Relaxed surfaces of Cu7Ag (Fm-3m)

Miller indices refer to the conventional cell with roughly a = 7.4 Å. A slab's termination, or an adsorbate's site, needn't be the most stable one. Unless it was free, the lattice is the bulk crystal's, which may come from another functional.

A (111) slab (2 Ag and 14 Cu atoms), relaxed in RPBE with the first 8 atoms held:
16
Lattice="5.3082 0 0 -2.6541 4.597 0 0 0 20.9012" pbc="T T F"
Cu 0 0 6.041
Cu -1.295 2.317 5.963
Cu 1.295 2.317 5.963
Cu 0 4.56 5.963
Cu 0 1.532 8.117
Ag 2.654 1.532 8.117
Cu -1.327 3.831 8.117
Cu 1.327 3.831 8.117
Cu 0 3.065 10.199
Cu 1.297 0.749 10.264
Cu 4.011 0.749 10.264
Cu 2.654 3.099 10.264
Cu -1.324 2.3 12.286
Cu 1.324 2.3 12.286
Cu 0 4.593 12.286
Ag 0 0 12.65

A (111) slab (2 Ag and 14 Cu atoms), relaxed in RPBE with the first 8 atoms held:
16
Lattice="5.3082 0 0 -2.6541 4.597 0 0 0 20.9012" pbc="T T F"
Ag 0 0 5.759
Cu 2.654 0.001 6.065
Cu 1.328 2.298 6.065
Cu 3.98 2.298 6.065
Cu 1.327 0.766 8.117
Cu 3.981 0.766 8.117
Cu 0 3.065 8.117
Cu 2.654 3.065 8.117
Cu 0 1.537 10.236
Cu -1.323 3.828 10.236
Cu 1.323 3.828 10.236
Ag 2.654 1.532 10.29
Cu 0 0 12.315
Cu -1.289 2.321 12.417
Cu 1.289 2.321 12.417
Cu 0 4.553 12.417

A (111) slab with H added as an adsorbate (2 Ag, 14 Cu and 1 H atoms), relaxed in RPBE with the first 8 atoms held:
17
Lattice="5.3082 0 0 -2.6541 4.597 0 0 0 20.9012" pbc="T T F"
Ag 0 0 5.759
Cu 2.654 0.001 6.065
Cu 1.328 2.298 6.065
Cu 3.98 2.298 6.065
Cu 1.327 0.766 8.117
Cu 3.981 0.766 8.117
Cu 0 3.065 8.117
Cu 2.654 3.065 8.117
Cu 0 1.539 10.196
Cu -1.321 3.828 10.196
Cu 1.321 3.828 10.196
Ag 2.654 1.532 10.358
Cu 0 0 12.231
Cu -1.287 2.321 12.454
Cu 1.287 2.321 12.454
Cu 0 4.551 12.454
H 0 3.065 13.371

A (111) slab with H added as an adsorbate (2 Ag, 14 Cu and 1 H atoms), relaxed in RPBE with the first 8 atoms held:
17
Lattice="5.3082 0 0 -2.6541 4.597 0 0 0 20.9012" pbc="T T F"
Ag 0 0 5.759
Cu 2.654 0.001 6.065
Cu 1.328 2.298 6.065
Cu 3.98 2.298 6.065
Cu 1.327 0.766 8.117
Cu 3.981 0.766 8.117
Cu 0 3.065 8.117
Cu 2.654 3.065 8.117
Cu -1.332 3.834 10.166
Cu -0.007 1.541 10.251
Ag 2.654 1.532 10.306
Cu 1.316 3.832 10.251
Cu 5.298 0.006 12.33
Cu -1.31 2.337 12.441
Cu 1.268 2.333 12.386
Cu -0.024 4.563 12.441
H -1.376 3.859 13.294

A (111) slab with H added as an adsorbate (2 Ag, 14 Cu and 1 H atoms), relaxed in RPBE with the first 8 atoms held:
17
Lattice="5.3082 0 0 -2.6541 4.597 0 0 0 20.9012" pbc="T T F"
Ag 0 0 5.759
Cu 2.654 0.001 6.065
Cu 1.328 2.298 6.065
Cu 3.98 2.298 6.065
Cu 1.327 0.766 8.117
Cu 3.981 0.766 8.117
Cu 0 3.065 8.117
Cu 2.654 3.065 8.117
Ag 2.654 1.532 10.245
Cu 0 1.544 10.256
Cu -1.317 3.825 10.256
Cu 1.317 3.825 10.256
Cu 0 0 12.287
Cu -1.308 2.309 12.45
Cu 1.308 2.309 12.45
Cu 0 4.575 12.45
H 2.654 1.532 13.293

A (111) slab with H added as an adsorbate (2 Ag, 14 Cu and 1 H atoms), relaxed in RPBE with the first 8 atoms held:
17
Lattice="5.3082 0 0 -2.6541 4.597 0 0 0 20.9012" pbc="T T F"
Ag 0 0 5.759
Cu 2.654 0.001 6.065
Cu 1.328 2.298 6.065
Cu 3.98 2.298 6.065
Cu 1.327 0.766 8.117
Cu 3.981 0.766 8.117
Cu 0 3.065 8.117
Cu 2.654 3.065 8.117
Cu 0 1.535 10.223
Cu -1.325 3.83 10.223
Cu 1.325 3.83 10.223
Ag 2.654 1.532 10.295
Cu 0 0 12.319
Cu -1.287 2.322 12.399
Cu 1.287 2.322 12.399
Cu 0 4.551 12.399
H 0 0 13.847

A (111) slab with OH added as an adsorbate (2 Ag, 14 Cu, 1 H and 1 O atoms), relaxed in RPBE with the first 8 atoms held:
18
Lattice="5.3082 0 0 -2.6541 4.597 0 0 0 20.9012" pbc="T T F"
Ag 0 0 5.759
Cu 2.654 0.001 6.065
Cu 1.328 2.298 6.065
Cu 3.98 2.298 6.065
Cu 1.327 0.766 8.117
Cu 3.981 0.766 8.117
Cu 0 3.065 8.117
Cu 2.654 3.065 8.117
Cu 0.005 1.53 10.209
Cu -1.326 3.835 10.208
Ag 2.64 1.523 10.289
Cu 1.322 3.827 10.316
Cu -1.217 2.36 12.28
Cu -2.653 4.596 12.329
Cu 1.36 2.414 12.475
Cu 0.117 4.565 12.474
O 1.355 0.78 13.725
H 1.281 0.73 14.693

A (111) slab with OH added as an adsorbate (2 Ag, 14 Cu, 1 H and 1 O atoms), relaxed in RPBE with the first 8 atoms held:
18
Lattice="5.3082 0 0 -2.6541 4.597 0 0 0 20.9012" pbc="T T F"
Ag 0 0 5.759
Cu 2.654 0.001 6.065
Cu 1.328 2.298 6.065
Cu 3.98 2.298 6.065
Cu 1.327 0.766 8.117
Cu 3.981 0.766 8.117
Cu 0 3.065 8.117
Cu 2.654 3.065 8.117
Cu -0.01 1.532 10.241
Cu -1.324 3.829 10.224
Cu 1.322 3.839 10.241
Ag 2.661 1.528 10.295
Cu 5.244 0.037 12.328
Cu 1.255 2.34 12.314
Cu 2.691 0.002 12.464
Cu 3.998 2.266 12.464
O -1.396 3.871 13.772
H -1.419 3.884 14.743
